Relaxed structures from a DFT study of CCHCHC(C)CHC adsorbed on Rh(211)

They can include metastable forms and reference structures, such as a clean host or a free molecule. Learned potentials proposed many of the starting structures, and made any amorphous part.

A slab (C7H3Rh72), relaxed in rev-vdW-DF2 with the first 36 atoms held:
82
Lattice="10.4379 0 0 -2.0876 10.227 0 0 0 25" pbc="T T F"
Rh 9.394 0.852 6
Rh 7.307 2.557 6
Rh 5.219 4.261 6
Rh 3.131 5.966 6
Rh 1.044 7.67 6
Rh -1.044 9.375 6
Rh 3.479 0 6.778
Rh 1.392 1.704 6.778
Rh -0.696 3.409 6.778
Rh 7.654 5.114 6.778
Rh 5.567 6.818 6.778
Rh 3.479 8.523 6.778
Rh 5.915 0.852 7.556
Rh 3.827 2.557 7.556
Rh 1.74 4.261 7.556
Rh -0.348 5.966 7.556
Rh 8.002 7.67 7.556
Rh 5.915 9.375 7.556
Rh 0 0 8.334
Rh 8.35 1.704 8.334
Rh 6.263 3.409 8.334
Rh 4.175 5.114 8.334
Rh 2.088 6.818 8.334
Rh 0 8.523 8.334
Rh 2.436 0.852 9.112
Rh 0.348 2.557 9.112
Rh 8.698 4.261 9.112
Rh 6.611 5.966 9.112
Rh 4.523 7.67 9.112
Rh 2.436 9.375 9.112
Rh 6.959 0 9.89
Rh 4.871 1.704 9.89
Rh 2.783 3.409 9.89
Rh 0.696 5.114 9.89
Rh -1.392 6.818 9.89
Rh 6.959 8.523 9.89
Rh 9.402 0.822 10.614
Rh 7.305 2.533 10.612
Rh 5.2 4.25 10.631
Rh 3.114 5.953 10.65
Rh 1.043 7.672 10.637
Rh -1.051 9.375 10.659
Rh 1.371 1.68 11.416
Rh 9.729 3.39 11.397
Rh 7.64 5.102 11.41
Rh 5.55 6.779 11.434
Rh 3.464 8.501 11.407
Rh 1.369 10.208 11.4
Rh 5.914 9.357 12.149
Rh 5.875 0.839 12.168
Rh 3.819 2.543 12.188
Rh 1.759 4.27 12.185
Rh -0.34 5.988 12.166
Rh 8.006 7.674 12.187
Rh 8.405 1.649 13.001
Rh 6.281 3.395 13.041
Rh 2.098 6.816 13.024
Rh -0.023 8.525 13.033
Rh 4.179 5.098 13.142
Rh 0.004 0.04 13.161
Rh 2.449 0.828 13.723
Rh 0.416 2.591 13.726
Rh 4.482 7.676 13.713
Rh 2.391 9.364 13.691
Rh 8.755 4.295 13.821
Rh 6.572 5.966 13.882
C 7.638 2.801 14.382
Rh 0.696 5.104 14.415
Rh 9.003 6.796 14.416
Rh 2.722 3.359 14.457
Rh 6.933 8.529 14.452
Rh 4.774 10.121 14.485
Rh 4.821 1.669 14.576
C 5.457 4.42 14.562
C 8.888 0.409 14.686
C 7.251 2.069 15.558
C 5.207 3.607 15.739
C 8.137 0.93 15.837
C 6.021 2.491 16.206
H 4.474 3.985 16.465
H 8.232 0.51 16.844
H 5.776 2.078 17.189

A slab (C7H3Rh72), relaxed in rev-vdW-DF2 with the first 36 atoms held:
82
Lattice="10.4379 0 0 -2.0876 10.227 0 0 0 25" pbc="T T F"
Rh 9.394 0.852 6
Rh 7.307 2.557 6
Rh 5.219 4.261 6
Rh 3.131 5.966 6
Rh 1.044 7.67 6
Rh -1.044 9.375 6
Rh 3.479 0 6.778
Rh 1.392 1.704 6.778
Rh -0.696 3.409 6.778
Rh 7.654 5.114 6.778
Rh 5.567 6.818 6.778
Rh 3.479 8.523 6.778
Rh 5.915 0.852 7.556
Rh 3.827 2.557 7.556
Rh 1.74 4.261 7.556
Rh -0.348 5.966 7.556
Rh 8.002 7.67 7.556
Rh 5.915 9.375 7.556
Rh 0 0 8.334
Rh 8.35 1.704 8.334
Rh 6.263 3.409 8.334
Rh 4.175 5.114 8.334
Rh 2.088 6.818 8.334
Rh 0 8.523 8.334
Rh 2.436 0.852 9.112
Rh 0.348 2.557 9.112
Rh 8.698 4.261 9.112
Rh 6.611 5.966 9.112
Rh 4.523 7.67 9.112
Rh 2.436 9.375 9.112
Rh 6.959 0 9.89
Rh 4.871 1.704 9.89
Rh 2.783 3.409 9.89
Rh 0.696 5.114 9.89
Rh -1.392 6.818 9.89
Rh 6.959 8.523 9.89
Rh 9.388 0.849 10.617
Rh 7.275 2.566 10.639
Rh 3.137 5.968 10.645
Rh 1.044 7.658 10.637
Rh -1.037 9.346 10.627
Rh 5.215 4.255 10.664
Rh 1.381 1.694 11.391
Rh 9.731 3.402 11.393
Rh 5.548 6.8 11.415
Rh 3.464 8.507 11.414
Rh 1.369 10.205 11.421
Rh 7.627 5.073 11.46
Rh 5.909 0.845 12.188
Rh 3.8 2.559 12.172
Rh 1.731 4.251 12.174
Rh -0.341 5.952 12.175
Rh 7.992 7.658 12.195
Rh 5.897 9.378 12.197
Rh 8.32 1.694 12.911
Rh 8.312 10.162 12.909
Rh 4.177 5.127 13.044
Rh 2.108 6.806 13.04
Rh 0.024 8.464 13.002
Rh 6.253 3.441 13.296
Rh 6.599 6.036 13.748
Rh 4.529 7.716 13.732
Rh 2.414 9.335 13.711
Rh 2.358 0.749 13.789
Rh 8.711 4.264 13.844
Rh 0.364 2.494 13.866
Rh 4.676 1.613 14.444
Rh 2.756 3.405 14.423
Rh 0.727 5.115 14.428
Rh 9.04 6.784 14.424
Rh 7.012 8.587 14.516
Rh 6.991 0.106 14.583
C 9.008 2.457 14.646
C 0.606 0.65 14.673
C 6.228 2.558 14.997
C 8.382 1.555 15.599
C 8.219 10.14 15.676
C 6.999 1.834 15.947
C 9.016 0.36 16.114
H -1.65 9.475 16.337
H 6.596 1.61 16.941
H 6.512 10.15 17.025

A slab (C7H3Rh72), relaxed in rev-vdW-DF2 with the first 36 atoms held:
82
Lattice="10.4379 0 0 -2.0876 10.227 0 0 0 25" pbc="T T F"
Rh 9.394 0.852 6
Rh 7.307 2.557 6
Rh 5.219 4.261 6
Rh 3.131 5.966 6
Rh 1.044 7.67 6
Rh -1.044 9.375 6
Rh 3.479 0 6.778
Rh 1.392 1.704 6.778
Rh -0.696 3.409 6.778
Rh 7.654 5.114 6.778
Rh 5.567 6.818 6.778
Rh 3.479 8.523 6.778
Rh 5.915 0.852 7.556
Rh 3.827 2.557 7.556
Rh 1.74 4.261 7.556
Rh -0.348 5.966 7.556
Rh 8.002 7.67 7.556
Rh 5.915 9.375 7.556
Rh 0 0 8.334
Rh 8.35 1.704 8.334
Rh 6.263 3.409 8.334
Rh 4.175 5.114 8.334
Rh 2.088 6.818 8.334
Rh 0 8.523 8.334
Rh 2.436 0.852 9.112
Rh 0.348 2.557 9.112
Rh 8.698 4.261 9.112
Rh 6.611 5.966 9.112
Rh 4.523 7.67 9.112
Rh 2.436 9.375 9.112
Rh 6.959 0 9.89
Rh 4.871 1.704 9.89
Rh 2.783 3.409 9.89
Rh 0.696 5.114 9.89
Rh -1.392 6.818 9.89
Rh 6.959 8.523 9.89
Rh 9.397 0.829 10.649
Rh 7.296 2.552 10.638
Rh 5.198 4.258 10.639
Rh 3.123 5.96 10.646
Rh 1.041 7.679 10.655
Rh -1.062 9.361 10.681
Rh 1.352 1.662 11.429
Rh -0.691 3.386 11.357
Rh 7.62 5.092 11.396
Rh 5.553 6.798 11.42
Rh 3.469 8.501 11.402
Rh 1.379 10.212 11.396
Rh 5.919 0.839 12.191
Rh 3.814 2.542 12.178
Rh 1.731 4.271 12.172
Rh -0.33 5.991 12.171
Rh 8.005 7.65 12.203
Rh 5.917 9.366 12.178
Rh 8.326 1.712 12.977
Rh 6.197 3.361 12.966
Rh 4.166 5.116 13.022
Rh 2.088 6.845 13.041
Rh -0.016 8.539 13.055
Rh 10.39 0.014 13.322
Rh 2.439 0.834 13.723
Rh 8.701 4.333 13.681
Rh 4.497 7.629 13.701
Rh 2.448 9.367 13.704
Rh 0.392 2.593 13.779
Rh 6.534 5.825 13.867
Rh 4.83 1.655 14.425
Rh 2.776 3.383 14.422
Rh 0.78 5.168 14.435
Rh 7.013 0.022 14.529
Rh 8.968 6.735 14.504
Rh 6.891 8.362 14.477
C 9.019 2.671 14.599
C 7.058 10.225 14.92
C 7.853 5.157 15.268
C 8.494 2.216 15.847
C 8.56 0.778 15.975
C 7.635 4.485 16.494
C 7.891 3.131 16.749
H 8.376 0.307 16.948
H 7.175 5.065 17.302
H 7.561 2.735 17.714

A slab (C7H3Rh72), relaxed in rev-vdW-DF2 with the first 36 atoms held:
82
Lattice="10.4379 0 0 -2.0876 10.227 0 0 0 25" pbc="T T F"
Rh 9.394 0.852 6
Rh 7.307 2.557 6
Rh 5.219 4.261 6
Rh 3.131 5.966 6
Rh 1.044 7.67 6
Rh -1.044 9.375 6
Rh 3.479 0 6.778
Rh 1.392 1.704 6.778
Rh -0.696 3.409 6.778
Rh 7.654 5.114 6.778
Rh 5.567 6.818 6.778
Rh 3.479 8.523 6.778
Rh 5.915 0.852 7.556
Rh 3.827 2.557 7.556
Rh 1.74 4.261 7.556
Rh -0.348 5.966 7.556
Rh 8.002 7.67 7.556
Rh 5.915 9.375 7.556
Rh 0 0 8.334
Rh 8.35 1.704 8.334
Rh 6.263 3.409 8.334
Rh 4.175 5.114 8.334
Rh 2.088 6.818 8.334
Rh 0 8.523 8.334
Rh 2.436 0.852 9.112
Rh 0.348 2.557 9.112
Rh 8.698 4.261 9.112
Rh 6.611 5.966 9.112
Rh 4.523 7.67 9.112
Rh 2.436 9.375 9.112
Rh 6.959 0 9.89
Rh 4.871 1.704 9.89
Rh 2.783 3.409 9.89
Rh 0.696 5.114 9.89
Rh -1.392 6.818 9.89
Rh 6.959 8.523 9.89
Rh 9.382 0.834 10.63
Rh 7.281 2.551 10.616
Rh 3.13 5.966 10.639
Rh -1.054 9.354 10.636
Rh 5.21 4.24 10.671
Rh 1.023 7.659 10.668
Rh 1.37 1.68 11.41
Rh 9.726 3.388 11.397
Rh 7.632 5.083 11.415
Rh 5.55 6.792 11.402
Rh 3.459 8.499 11.404
Rh 1.363 10.2 11.415
Rh 5.906 0.841 12.149
Rh 3.83 2.557 12.187
Rh 1.749 4.274 12.169
Rh -0.352 5.972 12.182
Rh 7.981 7.664 12.168
Rh 5.898 9.331 12.172
Rh 8.311 1.726 13.005
Rh 4.18 5.098 13.029
Rh 2.074 6.829 13.031
Rh 6.313 3.425 13.142
Rh -0.001 8.572 13.147
Rh 8.351 10.211 13.109
Rh 2.503 0.883 13.732
Rh 8.716 4.317 13.719
Rh 6.583 5.957 13.715
Rh 4.5 7.621 13.686
Rh 2.437 9.353 13.706
Rh 0.376 2.594 13.829
C 9.573 1.19 14.423
Rh 4.896 1.712 14.444
Rh 2.773 3.385 14.417
Rh 0.673 5.101 14.413
Rh -1.388 6.8 14.428
Rh 4.797 10.133 14.5
Rh 6.877 8.403 14.629
C -1.459 8.965 14.615
C 6.966 2.021 14.66
C 8.863 0.725 15.59
C 7.594 1.418 15.834
C 8.503 9.095 15.968
C 7.32 9.837 16.334
H 7.147 1.457 16.833
H -1.485 8.478 16.755
H 6.89 9.621 17.317
